Relaxed surfaces of NMgLi (F-43m)

Miller indices refer to the conventional cell with roughly a = 5.0 Å. A slab's termination, or an adsorbate's site, needn't be the most stable one. Unless it was free, the lattice is the bulk crystal's, which may come from another functional.

A (110) slab (5 Li, 5 Mg and 5 N atoms), relaxed in RPBE:
15
Lattice="3.5766 0 0 0 5.058 0 0 0 21.4732" pbc="T T F"
Li 1.788 3.911 6.875
N 0 0.041 7.24
Mg 1.788 1.136 7.319
N 1.788 2.518 8.931
Mg 0 3.794 8.891
Li 0 1.278 9.002
Mg 1.788 1.225 10.737
Li 1.788 3.777 10.737
N 0 5.046 10.737
Li 0 1.278 12.471
N 1.788 2.518 12.542
Mg 0 3.794 12.583
N 0 0.041 14.233
Mg 1.788 1.136 14.154
Li 1.788 3.911 14.598

A (110) slab with H added as an adsorbate (1 H, 10 Li, 10 Mg and 10 N atoms, net moment 0.8 μB), relaxed in RPBE with the first 18 atoms held:
31
Lattice="3.5766 5.058 0 -3.5766 5.058 0 0 0 21.4732" pbc="T T F"
Li -1.788 3.911 5.625
Li 1.788 3.911 5.625
N 0 0.041 5.99
N 0 5.099 5.99
Mg -1.788 6.194 6.069
Mg 1.788 6.194 6.069
Mg 0 3.794 7.641
Mg 0 8.852 7.641
N -1.788 7.576 7.681
N 1.788 7.576 7.681
Li 0 1.278 7.752
Li 0 6.336 7.752
Li -1.788 3.777 9.487
Li 1.788 3.777 9.487
N 0 5.046 9.487
Mg -1.788 6.283 9.487
Mg 1.788 6.283 9.487
N 0 10.104 9.487
Li -0.061 1.303 11.243
Li 0.078 6.329 11.218
N 1.788 7.567 11.197
N 1.788 2.547 11.333
Mg 0.078 8.833 11.3
Mg -0.098 3.81 11.351
N -0.111 0.168 12.921
Mg -1.754 6.135 12.878
Li 1.77 4.001 12.986
N 0.099 5.206 13.006
Mg 1.738 6.548 13.073
H 0.083 9.865 13.845
Li -0.417 4.191 14.508

A (110) slab with H added as an adsorbate (1 H, 10 Li, 10 Mg and 10 N atoms, net moment 0.8 μB), relaxed in RPBE with the first 18 atoms held:
31
Lattice="3.5766 5.058 0 -3.5766 5.058 0 0 0 21.4732" pbc="T T F"
Li -1.788 3.911 5.625
Li 1.788 3.911 5.625
N 0 0.041 5.99
N 0 5.099 5.99
Mg -1.788 6.194 6.069
Mg 1.788 6.194 6.069
Mg 0 3.794 7.641
Mg 0 8.852 7.641
N -1.788 7.576 7.681
N 1.788 7.576 7.681
Li 0 1.278 7.752
Li 0 6.336 7.752
Li -1.788 3.777 9.487
Li 1.788 3.777 9.487
N 0 5.046 9.487
Mg -1.788 6.283 9.487
Mg 1.788 6.283 9.487
N 0 10.104 9.487
N -1.784 2.624 11.081
Mg 0.011 3.859 11.276
Mg -0.04 8.908 11.327
Li -0.086 1.316 11.426
Li 0.138 6.369 11.375
N -1.796 7.525 11.358
H -1.784 2.58 12.117
Mg -1.706 5.882 12.947
N 0.165 5.074 12.958
Li 1.66 3.675 13.068
N 3.533 5.037 13.106
Mg 1.798 5.98 13.771
Li 0.718 8.883 14.37

A (110) slab (10 Li, 10 Mg and 10 N atoms), relaxed in RPBE with the first 18 atoms held:
30
Lattice="3.5766 5.058 0 -3.5766 5.058 0 0 0 21.4732" pbc="T T F"
Li -1.788 3.911 5.625
Li 1.788 3.911 5.625
N 0 0.041 5.99
N 0 5.099 5.99
Mg -1.788 6.194 6.069
Mg 1.788 6.194 6.069
Mg 0 3.794 7.641
Mg 0 8.852 7.641
N -1.788 7.576 7.681
N 1.788 7.576 7.681
Li 0 1.278 7.752
Li 0 6.336 7.752
Li -1.788 3.777 9.487
Li 1.788 3.777 9.487
N 0 5.046 9.487
Mg -1.788 6.283 9.487
Mg 1.788 6.283 9.487
N 0 10.104 9.487
Li 0 1.28 11.221
Li 0 6.338 11.221
Mg 0 3.796 11.332
N -1.788 7.576 11.293
N 1.788 7.577 11.293
Mg 0 8.854 11.332
Mg -1.788 6.194 12.904
Mg 1.788 6.194 12.904
N 0 0.04 12.983
N 0 5.098 12.983
Li -1.788 3.909 13.34
Li 1.787 3.91 13.342
